Relaxed surfaces of ScGa3 (Pm-3m)

Miller indices refer to the conventional cell with roughly a = 4.1 Å. A slab's termination, or an adsorbate's site, needn't be the most stable one. Unless it was free, the lattice is the bulk crystal's, which may come from another functional.

A (111) slab with H added as an adsorbate (12 Ga, 1 H and 4 Sc atoms), relaxed in RPBE with the first 8 atoms held:
17
Lattice="5.8945 0 0 2.9473 5.1048 0 0 0 22.1193" pbc="T T F"
Ga 2.947 0.011 5.986
Ga 1.483 2.547 5.986
Ga 4.411 2.547 5.986
Sc 0 0 6.239
Ga 1.494 0.863 8.519
Ga 4.4 0.863 8.519
Ga 2.947 3.379 8.519
Sc 5.895 3.403 8.714
Sc 2.886 1.679 10.933
Ga 4.374 4.234 11.033
Ga 7.441 4.353 10.951
Ga 5.875 1.85 11.159
Sc 0.039 0.063 13.376
Ga 5.971 4.945 13.424
Ga 1.547 2.631 13.523
Ga 4.304 2.557 13.634
H 0.951 1.462 14.618

A (111) slab with H added as an adsorbate (12 Ga, 1 H and 4 Sc atoms), relaxed in RPBE with the first 8 atoms held:
17
Lattice="5.8945 0 0 2.9473 5.1048 0 0 0 22.1193" pbc="T T F"
Ga 2.947 0.011 5.986
Ga 1.483 2.547 5.986
Ga 4.411 2.547 5.986
Sc 0 0 6.239
Ga 1.494 0.863 8.519
Ga 4.4 0.863 8.519
Ga 2.947 3.379 8.519
Sc 5.895 3.403 8.714
Sc 2.913 1.682 10.917
Ga 7.457 4.305 10.943
Ga 5.874 1.753 11.111
Ga 4.455 4.211 11.111
Sc 8.804 5.083 13.378
Ga 7.267 2.601 13.524
Ga 5.886 4.993 13.524
Ga 4.305 2.486 13.645
H 1.515 0.874 14.41

A (111) slab with H added as an adsorbate (12 Ga, 1 H and 4 Sc atoms), relaxed in RPBE with the first 8 atoms held:
17
Lattice="5.8945 0 0 2.9473 5.1048 0 0 0 22.1193" pbc="T T F"
Ga 2.947 0.011 5.986
Ga 1.483 2.547 5.986
Ga 4.411 2.547 5.986
Sc 0 0 6.239
Ga 1.494 0.863 8.519
Ga 4.4 0.863 8.519
Ga 2.947 3.379 8.519
Sc 5.895 3.403 8.714
Sc 2.947 1.677 10.945
Ga 4.383 4.273 11.004
Ga 7.406 4.273 11.004
Ga 5.895 1.817 11.107
Sc 5.895 0.053 13.341
Ga 5.895 5.02 13.484
Ga 1.558 2.59 13.603
Ga 4.337 2.59 13.603
H 5.895 1.82 14.429

A (111) slab with OH added as an adsorbate (12 Ga, 1 H, 1 O and 4 Sc atoms), relaxed in RPBE with the first 8 atoms held:
18
Lattice="5.8945 0 0 2.9473 5.1048 0 0 0 22.1193" pbc="T T F"
Ga 2.947 0.011 5.986
Ga 1.483 2.547 5.986
Ga 4.411 2.547 5.986
Sc 0 0 6.239
Ga 1.494 0.863 8.519
Ga 4.4 0.863 8.519
Ga 2.947 3.379 8.519
Sc 5.895 3.403 8.714
Sc 2.948 1.698 10.863
Ga 5.895 1.664 11.118
Ga 4.393 4.266 11.119
Ga 7.395 4.264 11.12
Ga 4.451 2.563 13.482
Ga 7.337 2.561 13.484
Ga 5.893 5.062 13.484
Sc 2.946 5.097 13.862
O 8.833 5.097 15.732
H 8.817 5.082 16.695

A (111) slab with OH added as an adsorbate (12 Ga, 1 H, 1 O and 4 Sc atoms), relaxed in RPBE with the first 8 atoms held:
18
Lattice="5.8945 0 0 2.9473 5.1048 0 0 0 22.1193" pbc="T T F"
Ga 2.947 0.011 5.986
Ga 1.483 2.547 5.986
Ga 4.411 2.547 5.986
Sc 0 0 6.239
Ga 1.494 0.863 8.519
Ga 4.4 0.863 8.519
Ga 2.947 3.379 8.519
Sc 5.895 3.403 8.714
Sc 3.001 1.649 10.938
Ga 4.281 4.268 10.944
Ga 5.935 1.647 11.026
Ga 7.231 4.164 11.178
Ga 4.463 2.764 13.327
Sc 5.716 0.018 13.487
Ga 1.444 2.45 13.53
Ga 2.722 0.087 13.56
O 4.254 0.175 15.001
H 7.078 4.53 15.609

A (111) slab (12 Ga and 4 Sc atoms), relaxed in RPBE with the first 8 atoms held:
16
Lattice="5.8945 0 0 2.9473 5.1048 0 0 0 22.1193" pbc="T T F"
Ga 2.947 0.011 5.986
Ga 1.483 2.547 5.986
Ga 4.411 2.547 5.986
Sc 0 0 6.239
Ga 1.494 0.863 8.519
Ga 4.4 0.863 8.519
Ga 2.947 3.379 8.519
Sc 5.895 3.403 8.714
Sc 2.947 1.7 10.9
Ga 5.895 1.718 11.091
Ga 4.436 4.243 11.09
Ga 7.352 4.243 11.09
Sc 2.947 5.101 13.37
Ga 4.427 2.553 13.623
Ga 7.361 2.553 13.623
Ga 5.894 5.094 13.622
